Relaxed structures from a DFT study of Mg on Si's site at the Frank partial of interstitial type in Si (Fd-3m)

They can include metastable forms and reference structures, such as a clean host or a free molecule. Learned potentials proposed many of the starting structures, and made any amorphous part.

The defect in the dipole's cell (MgSi623, net moment 2 μB), relaxed in r2SCAN:
624
Lattice="20.0514 -20.3168 -0.0005 20.2121 20.3168 -0.0013 0 0 15.3992" pbc="T T T"
Si 25.359 -12.395 0.021
Si 18.644 -9.764 0.016
Si 14.136 -9.136 -0.002
Si 20.891 -9.022 0.039
Si 14.143 -6.753 0.039
Si 25.56 6.8 0.032
Si 18.798 9.02 0.039
Si 25.58 9.191 -0.002
Si 21.046 9.772 0.016
Si 14.335 12.398 0.023
Si 25.372 -10.052 0.06
Si 27.658 -9.526 0.106
Si 27.653 -7.144 0.123
Si 20.908 -6.676 0.08
Si 29.922 -6.572 0.136
Si 23.182 -6.001 0.103
Si 16.375 -5.889 0.066
Si 23.215 -3.637 0.144
Si 16.385 -3.512 0.118
Si 11.799 -2.81 0.119
Si 18.661 -2.736 0.131
Si 21.035 2.75 0.131
Mg 28.07 2.655 0.121
Si 23.312 3.531 0.119
Si 16.45 3.603 0.142
Si 23.33 5.913 0.065
Si 16.496 5.979 0.102
Si 9.777 6.558 0.133
Si 18.775 6.669 0.08
Si 12.043 7.138 0.121
Si 12.039 9.519 0.105
Si 14.323 10.054 0.061
Si 29.935 -4.18 0.183
Si 25.488 -2.95 0.175
Si 18.711 -0.364 0.195
Si 20.986 0.376 0.197
Si 14.165 2.893 0.169
Si 9.758 4.162 0.178
Si 25.489 -0.561 0.305
Si 14.174 0.473 0.281
Si 11.914 -0.295 0.425
Si 27.746 0.063 0.513
Si 8.297 -1.338 1.47
Si 31.345 1.37 1.463
Si 6.01 -1.135 1.594
Si 33.638 1.16 1.602
Si 19.74 -19.146 1.749
Si 35.829 -1.94 1.738
Si 33.718 -1.105 1.656
Si 5.951 1.127 1.654
Si 3.841 1.956 1.737
Si 37.804 1.98 1.731
Si 22.082 18.351 1.729
Si 19.934 19.16 1.747
Si 17.563 -15.994 1.831
Si 6.384 -4.764 1.837
Si 8.502 -3.633 1.837
Si 31.184 3.687 1.783
Si 33.317 4.788 1.833
Si 22.127 16.01 1.833
Si 24.119 -16.061 1.868
Si 19.758 -15.204 1.851
Si 26.442 -13.253 1.945
Si 13.09 -13.2 1.859
Si 19.753 -12.874 1.895
Si 15.271 -12.226 1.884
Si 21.988 -12.148 1.919
Si 15.276 -9.869 1.922
Si 10.812 -9.564 1.884
Si 17.503 -9.017 1.946
Si 10.856 -7.187 1.885
Si 33.326 -4.733 1.9
Si 35.62 -4.242 1.87
Si 6.363 4.738 1.898
Si 28.854 7.222 1.868
Si 22.195 9.032 1.944
Si 28.888 9.601 1.884
Si 24.421 9.896 1.92
Si 17.704 12.154 1.92
Si 24.429 12.252 1.884
Si 19.937 12.885 1.896
Si 26.612 13.228 1.861
Si 13.251 13.257 1.948
Si 19.933 15.216 1.853
Si 28.741 -10.444 2.034
Si 22.007 -9.814 1.962
Si 24.283 -9.193 1.989
Si 31.002 -7.505 2.046
Si 24.3 -6.832 2.026
Si 17.517 -6.656 1.988
Si 12.979 -6.026 1.968
Si 19.778 -5.886 2.009
Si 12.967 -3.591 2.034
Si 19.916 5.892 2.008
Si 26.723 6.058 1.955
Si 13.109 6.205 2.05
Si 22.178 6.67 1.985
Si 15.389 6.826 2.023
Si 8.696 7.493 2.044
Si 15.41 9.189 1.988
Si 17.685 9.819 1.962
Si 10.958 10.435 2.035
Si 26.582 -6.222 2.055
Si 26.612 -3.821 2.092
Si 19.807 -3.522 2.053
Si 22.093 -2.797 2.072
Si 15.227 -2.735 2.051
Si 22.115 -0.418 2.133
Si 17.569 0.421 2.127
Si 24.429 2.735 2.07
Si 17.593 2.798 2.07
Si 10.792 3.155 2.137
Si 19.88 3.528 2.052
Si 26.623 3.647 2.128
Si 13.071 3.798 2.085
Si 28.906 -3.231 2.176
Si 15.303 -0.34 2.179
Si 24.38 0.329 2.183
Si 10.877 0.718 2.425
Si 28.808 -0.837 2.471
Si 8.824 -0.069 3.333
Si 30.843 0.073 3.322
Si 5.031 -1.924 3.541
Si 34.638 1.945 3.542
Si 32.525 -1.585 3.577
Si 2.876 -1.157 3.644
Si 36.794 1.174 3.644
Si 7.151 1.596 3.574
Si 20.754 -18.343 3.678
Si 36.834 -1.141 3.661
Si 2.841 1.156 3.662
Si 29.964 4.172 3.75
Si 34.519 4.238 3.747
Si 18.92 18.356 3.676
Si 20.832 -16.001 3.772
Si 23.049 -15.264 3.796
Si 16.475 -15.225 3.763
Si 23.079 -12.951 3.841
Si 16.435 -12.903 3.805
Si 18.647 -12.097 3.824
Si 11.957 -10.227 3.81
Si 14.117 -9.161 3.849
Si 9.707 -6.535 3.8
Si 5.179 -4.213 3.753
Si 9.727 -4.145 3.786
Si 32.245 -3.876 3.823
Si 7.446 3.881 3.819
Si 29.991 6.564 3.788
Si 32.126 7.726 3.786
Si 25.579 9.192 3.849
Si 27.741 10.258 3.81
Si 21.049 12.112 3.824
Si 27.784 12.622 3.791
Si 23.26 12.924 3.804
Si 16.613 12.959 3.841
Si 23.223 15.246 3.764
Si 16.64 15.274 3.797
Si 18.856 16.013 3.773
Si 25.359 -12.397 3.872
Si 25.372 -10.054 3.912
Si 18.65 -9.757 3.867
Si 20.898 -9.011 3.89
Si 14.133 -6.77 3.89
Si 20.921 -6.661 3.931
Si 16.367 -5.899 3.917
Si 23.331 5.908 3.911
Si 18.774 6.669 3.93
Si 25.565 6.798 3.883
Si 18.798 9.02 3.889
Si 21.046 9.771 3.866
Si 14.323 10.054 3.911
Si 14.335 12.398 3.873
Si 27.658 -9.529 3.957
Si 27.654 -7.149 3.976
Si 29.926 -6.591 3.998
Si 23.199 -5.976 3.953
Si 23.24 -3.6 3.994
Si 16.379 -3.519 3.969
Si 25.526 -2.897 4.023
Si 11.799 -2.81 3.969
Si 18.656 -2.741 3.982
Si 18.704 -0.369 4.047
Si 20.976 0.372 4.049
Si 21.014 2.746 3.991
Si 27.891 2.819 3.958
Si 14.165 2.893 4.019
Si 23.283 3.525 3.984
Si 16.45 3.603 3.993
Si 9.758 4.162 4.027
Si 16.495 5.979 3.952
Si 9.778 6.558 3.984
Si 12.043 7.138 3.972
Si 12.039 9.519 3.957
Si 29.941 -4.207 4.055
Si 25.513 -0.474 4.136
Si 14.174 0.472 4.131
Si 11.913 -0.295 4.276
Si 27.779 0.276 4.278
Si 8.297 -1.337 5.32
Si 31.372 1.345 5.314
Si 6.01 -1.134 5.443
Si 33.662 1.151 5.446
Si 33.728 -1.112 5.504
Si 5.95 1.127 5.504
Si 19.739 -19.145 5.599
Si 35.837 -1.944 5.588
Si 3.84 1.956 5.588
Si 37.803 1.981 5.579
Si 22.08 18.353 5.578
Si 19.932 19.16 5.597
Si 24.122 -16.062 5.716
Si 17.566 -15.994 5.681
Si 19.76 -15.203 5.702
Si 13.081 -13.205 5.708
Si 19.757 -12.872 5.745
Si 15.265 -12.23 5.732
Si 10.81 -9.571 5.734
Si 10.856 -7.192 5.733
Si 6.383 -4.763 5.687
Si 33.329 -4.732 5.75
Si 35.623 -4.246 5.72
Si 8.502 -3.632 5.687
Si 31.181 3.649 5.659
Si 6.365 4.738 5.747
Si 33.304 4.784 5.674
Si 28.843 7.215 5.724
Si 28.888 9.595 5.732
Si 24.428 12.252 5.733
Si 19.937 12.885 5.745
Si 26.611 13.228 5.711
Si 19.932 15.216 5.702
Si 22.125 16.012 5.681
Si 26.444 -13.254 5.796
Si 21.991 -12.145 5.769
Si 15.274 -9.872 5.771
Si 22.012 -9.81 5.811
Si 24.287 -9.184 5.838
Si 17.502 -9.017 5.795
Si 17.518 -6.656 5.838
Si 12.977 -6.03 5.818
Si 26.724 6.045 5.807
Si 22.181 6.667 5.835
Si 22.195 9.03 5.794
Si 15.41 9.189 5.838
Si 17.684 9.819 5.811
Si 24.42 9.894 5.772
Si 17.703 12.155 5.769
Si 13.252 13.257 5.799
Si 28.742 -10.445 5.885
Si 31.005 -7.511 5.905
Si 24.307 -6.821 5.875
Si 26.588 -6.206 5.902
Si 19.78 -5.882 5.859
Si 26.622 -3.798 5.94
Si 12.965 -3.594 5.884
Si 19.811 -3.519 5.902
Si 22.099 -2.79 5.922
Si 15.225 -2.737 5.901
Si 24.468 2.744 5.901
Si 17.587 2.797 5.925
Si 19.871 3.528 5.91
Si 26.731 3.603 5.887
Si 13.07 3.798 5.934
Si 19.916 5.892 5.858
Si 13.109 6.203 5.899
Si 15.388 6.826 5.873
Si 8.696 7.492 5.894
Si 10.959 10.431 5.89
Si 28.901 -3.16 5.996
Si 22.122 -0.413 5.98
Si 15.301 -0.342 6.03
Si 24.39 0.346 6.034
Si 17.566 0.42 5.979
Si 10.791 3.155 5.987
Si 28.809 -0.717 6.287
Si 10.876 0.718 6.275
Si 8.824 -0.068 7.182
Si 30.858 0.083 7.188
Si 5.03 -1.922 7.39
Si 32.53 -1.582 7.427
Si 7.15 1.596 7.424
Si 34.64 1.94 7.394
Si 20.753 -18.342 7.528
Si 2.875 -1.157 7.494
Si 36.835 -1.141 7.513
Si 2.839 1.156 7.512
Si 36.797 1.173 7.494
Si 18.921 18.356 7.528
Si 20.84 -16.001 7.618
Si 23.055 -15.262 7.643
Si 16.467 -15.227 7.608
Si 9.707 -6.537 7.648
Si 5.178 -4.211 7.601
Si 9.726 -4.147 7.635
Si 29.968 4.167 7.617
Si 34.509 4.233 7.589
Si 29.989 6.561 7.641
Si 32.124 7.723 7.636
Si 27.784 12.619 7.639
Si 23.221 15.25 7.611
Si 16.642 15.272 7.648
Si 18.857 16.013 7.623
Si 16.433 -12.905 7.651
Si 23.082 -12.949 7.69
Si 25.361 -12.393 7.721
Si 18.646 -12.098 7.672
Si 11.956 -10.229 7.66
Si 18.651 -9.757 7.715
Si 14.117 -9.162 7.698
Si 20.899 -9.009 7.739
Si 14.134 -6.771 7.739
Si 32.246 -3.871 7.671
Si 7.445 3.88 7.67
Si 25.568 6.787 7.733
Si 18.797 9.021 7.739
Si 25.581 9.183 7.696
Si 21.045 9.771 7.715
Si 27.741 10.254 7.657
Si 21.048 12.113 7.673
Si 14.336 12.399 7.723
Si 23.257 12.929 7.65
Si 16.614 12.958 7.692
Si 25.375 -10.05 7.76
Si 27.66 -9.522 7.806
Si 27.655 -7.139 7.824
Si 20.923 -6.658 7.78
Si 29.92 -6.559 7.838
Si 23.202 -5.971 7.803
Si 16.368 -5.898 7.766
Si 23.244 -3.595 7.845
Si 16.381 -3.518 7.818
Si 11.797 -2.811 7.819
Si 18.659 -2.739 7.831
Si 21.036 2.749 7.833
Si 27.899 2.824 7.822
Si 23.318 3.528 7.823
Si 16.444 3.603 7.844
Si 23.333 5.91 7.765
Si 16.495 5.979 7.802
Si 9.778 6.557 7.834
Si 18.774 6.669 7.779
Si 12.043 7.135 7.823
Si 12.041 9.514 7.808
Si 14.323 10.054 7.761
Si 29.935 -4.16 7.888
Si 25.531 -2.887 7.874
Si 18.709 -0.366 7.895
Si 20.984 0.376 7.898
Si 14.16 2.893 7.87
Si 9.758 4.161 7.878
Si 25.518 -0.464 7.989
Si 14.172 0.472 7.982
Si 11.912 -0.296 8.126
Si 27.778 0.302 8.14
Si 8.296 -1.336 9.169
Si 31.379 1.356 9.177
Si 6.008 -1.134 9.294
Si 33.667 1.153 9.302
Si 19.739 -19.146 9.449
Si 35.834 -1.944 9.439
Si 33.724 -1.111 9.359
Si 5.95 1.127 9.354
Si 3.839 1.956 9.437
Si 37.803 1.98 9.431
Si 22.081 18.352 9.429
Si 19.934 19.159 9.448
Si 17.576 -15.994 9.519
Si 19.767 -15.202 9.544
Si 6.382 -4.76 9.535
Si 8.501 -3.631 9.536
Si 31.19 3.659 9.523
Si 33.313 4.788 9.524
Si 22.127 16.01 9.532
Si 24.119 -16.062 9.567
Si 26.443 -13.253 9.645
Si 13.085 -13.202 9.556
Si 19.759 -12.871 9.591
Si 15.268 -12.227 9.579
Si 21.993 -12.143 9.616
Si 15.276 -9.87 9.619
Si 10.811 -9.569 9.583
Si 17.504 -9.016 9.643
Si 10.856 -7.19 9.582
Si 33.328 -4.73 9.6
Si 35.623 -4.246 9.569
Si 6.363 4.738 9.598
Si 28.845 7.219 9.578
Si 22.194 9.032 9.642
Si 28.889 9.599 9.581
Si 24.416 9.905 9.609
Si 17.704 12.154 9.62
Si 24.425 12.259 9.576
Si 19.938 12.884 9.595
Si 26.61 13.232 9.556
Si 13.252 13.259 9.647
Si 19.933 15.216 9.552
Si 28.741 -10.444 9.733
Si 22.013 -9.808 9.66
Si 24.288 -9.182 9.686
Si 31.002 -7.503 9.742
Si 24.309 -6.819 9.724
Si 17.52 -6.654 9.686
Si 12.977 -6.029 9.667
Si 19.782 -5.881 9.708
Si 12.966 -3.593 9.733
Si 15.226 -2.736 9.75
Si 19.878 3.529 9.749
Si 26.737 3.613 9.736
Si 19.917 5.893 9.707
Si 26.724 6.053 9.667
Si 22.18 6.669 9.686
Si 15.389 6.826 9.723
Si 8.696 7.493 9.743
Si 15.41 9.189 9.688
Si 17.685 9.819 9.662
Si 10.958 10.436 9.732
Si 26.589 -6.202 9.751
Si 26.624 -3.793 9.79
Si 19.813 -3.517 9.752
Si 28.903 -3.149 9.848
Si 22.102 -2.788 9.773
Si 22.125 -0.41 9.831
Si 17.57 0.421 9.828
Si 24.475 2.748 9.76
Si 17.591 2.798 9.768
Si 10.791 3.155 9.838
Si 13.069 3.797 9.786
Si 13.109 6.203 9.75
Si 15.304 -0.341 9.879
Si 24.392 0.35 9.888
Si 10.876 0.718 10.125
Si 28.806 -0.705 10.151
Si 8.823 -0.069 11.032
Si 30.855 0.099 11.05
Si 5.031 -1.924 11.241
Si 32.521 -1.579 11.28
Si 2.876 -1.158 11.345
Si 36.795 1.172 11.347
Si 7.151 1.596 11.273
Si 34.641 1.945 11.251
Si 20.751 -18.343 11.379
Si 16.495 -15.221 11.447
Si 36.834 -1.142 11.363
Si 2.838 1.156 11.362
Si 34.547 4.241 11.421
Si 18.921 18.355 11.378
Si 20.832 -16.001 11.47
Si 23.049 -15.264 11.495
Si 23.079 -12.95 11.539
Si 16.442 -12.9 11.497
Si 18.652 -12.094 11.52
Si 11.959 -10.222 11.509
Si 14.12 -9.159 11.547
Si 9.707 -6.531 11.495
Si 5.179 -4.213 11.452
Si 9.726 -4.143 11.483
Si 32.245 -3.871 11.521
Si 7.445 3.881 11.52
Si 29.981 4.18 11.478
Si 29.997 6.572 11.494
Si 32.131 7.731 11.484
Si 25.573 9.211 11.534
Si 27.738 10.268 11.501
Si 21.05 12.113 11.523
Si 27.783 12.629 11.485
Si 23.261 12.924 11.503
Si 16.613 12.959 11.542
Si 23.223 15.245 11.463
Si 16.64 15.273 11.498
Si 18.856 16.012 11.473
Si 25.359 -12.395 11.57
Si 25.373 -10.053 11.608
Si 18.654 -9.755 11.564
Si 20.901 -9.008 11.587
Si 14.135 -6.768 11.588
Si 20.923 -6.658 11.629
Si 16.369 -5.897 11.615
Si 23.332 5.914 11.616
Si 18.775 6.669 11.629
Si 25.555 6.828 11.569
Si 18.799 9.02 11.589
Si 21.046 9.772 11.565
Si 14.322 10.055 11.61
Si 14.335 12.399 11.573
Si 27.658 -9.526 11.654
Si 27.653 -7.144 11.671
Si 29.922 -6.574 11.679
Si 23.202 -5.972 11.652
Si 29.936 -4.183 11.726
Si 23.244 -3.596 11.695
Si 16.381 -3.517 11.667
Si 25.531 -2.891 11.726
Si 11.799 -2.809 11.667
Si 18.659 -2.738 11.68
Si 18.712 -0.366 11.746
Si 21.029 2.749 11.677
Si 27.899 2.843 11.688
Si 14.165 2.893 11.719
Si 23.306 3.529 11.671
Si 16.451 3.603 11.692
Si 9.757 4.162 11.728
Si 16.496 5.979 11.651
Si 9.777 6.558 11.683
Si 12.042 7.138 11.671
Si 12.039 9.52 11.655
Si 25.515 -0.467 11.842
Si 20.988 0.376 11.75
Si 14.174 0.473 11.831
Si 11.914 -0.294 11.974
Si 27.77 0.298 12.014
Si 8.296 -1.338 13.019
Si 31.367 1.376 13.043
Si 6.009 -1.135 13.144
Si 33.72 -1.108 13.208
Si 5.95 1.127 13.203
Si 33.656 1.157 13.156
Si 19.737 -19.146 13.3
Si 35.831 -1.943 13.289
Si 3.84 1.956 13.287
Si 37.801 1.981 13.282
Si 33.363 4.802 13.349
Si 22.081 18.351 13.279
Si 19.933 19.159 13.298
Si 24.118 -16.061 13.417
Si 17.563 -15.994 13.379
Si 19.758 -15.204 13.4
Si 13.101 -13.19 13.4
Si 19.754 -12.873 13.443
Si 15.279 -12.22 13.426
Si 10.813 -9.557 13.432
Si 10.856 -7.182 13.43
Si 6.384 -4.763 13.387
Si 33.326 -4.731 13.45
Si 35.621 -4.245 13.419
Si 8.502 -3.633 13.387
Si 31.256 3.697 13.357
Si 6.362 4.739 13.447
Si 28.851 7.247 13.423
Si 28.887 9.618 13.424
Si 24.429 12.253 13.432
Si 19.938 12.884 13.445
Si 26.612 13.228 13.41
Si 19.933 15.216 13.402
Si 22.127 16.01 13.382
Si 26.442 -13.253 13.494
Si 21.989 -12.147 13.467
Si 15.281 -9.864 13.468
Si 22.008 -9.813 13.51
Si 24.285 -9.189 13.535
Si 17.507 -9.013 13.492
Si 17.52 -6.652 13.535
Si 12.979 -6.024 13.516
Si 26.675 3.72 13.508
Si 26.715 6.107 13.491
Si 22.178 6.671 13.536
Si 22.195 9.033 13.493
Si 15.41 9.189 13.537
Si 17.685 9.819 13.511
Si 24.421 9.897 13.468
Si 17.704 12.155 13.469
Si 13.251 13.259 13.497
Si 28.741 -10.444 13.583
Si 31.001 -7.502 13.593
Si 24.303 -6.828 13.573
Si 26.585 -6.213 13.599
Si 19.781 -5.882 13.557
Si 26.623 -3.809 13.639
Si 12.967 -3.59 13.582
Si 19.812 -3.517 13.6
Si 22.099 -2.791 13.622
Si 15.228 -2.734 13.599
Si 17.594 2.798 13.62
Si 24.474 2.753 13.601
Si 19.882 3.529 13.601
Si 13.071 3.798 13.634
Si 19.917 5.893 13.557
Si 13.109 6.205 13.599
Si 15.389 6.826 13.573
Si 8.695 7.493 13.593
Si 10.957 10.437 13.583
Si 28.913 -3.186 13.677
Si 22.134 -0.41 13.683
Si 15.304 -0.34 13.728
Si 17.57 0.422 13.677
Si 10.792 3.155 13.686
Si 24.406 0.341 13.752
Si 28.787 -0.774 14.009
Si 10.876 0.718 13.974
Si 8.824 -0.069 14.882
Si 30.825 0.081 14.888
Si 5.032 -1.924 15.091
Si 32.516 -1.578 15.127
Si 7.151 1.596 15.123
Si 34.636 1.943 15.102
Si 20.753 -18.342 15.228
Si 2.876 -1.158 15.194
Si 36.833 -1.141 15.212
Si 2.84 1.156 15.211
Si 36.792 1.173 15.198
Si 18.92 18.355 15.227
Si 20.832 -16 15.321
Si 23.049 -15.263 15.345
Si 16.47 -15.227 15.311
Si 9.708 -6.535 15.348
Si 5.179 -4.213 15.302
Si 9.727 -4.145 15.335
Si 34.514 4.236 15.292
Si 30.074 4.357 15.255
Si 30.065 6.67 15.329
Si 32.174 7.794 15.331
Si 27.785 12.622 15.34
Si 23.223 15.246 15.313
Si 16.639 15.274 15.348
Si 18.856 16.012 15.323
Si 16.431 -12.906 15.352
Si 23.078 -12.95 15.39
Si 18.643 -12.102 15.372
Si 11.983 -10.182 15.358
Si 32.245 -3.87 15.372
Si 7.445 3.881 15.369
Si 27.742 10.257 15.358
Si 21.049 12.113 15.374
Si 23.261 12.925 15.354
Si 16.613 12.959 15.392
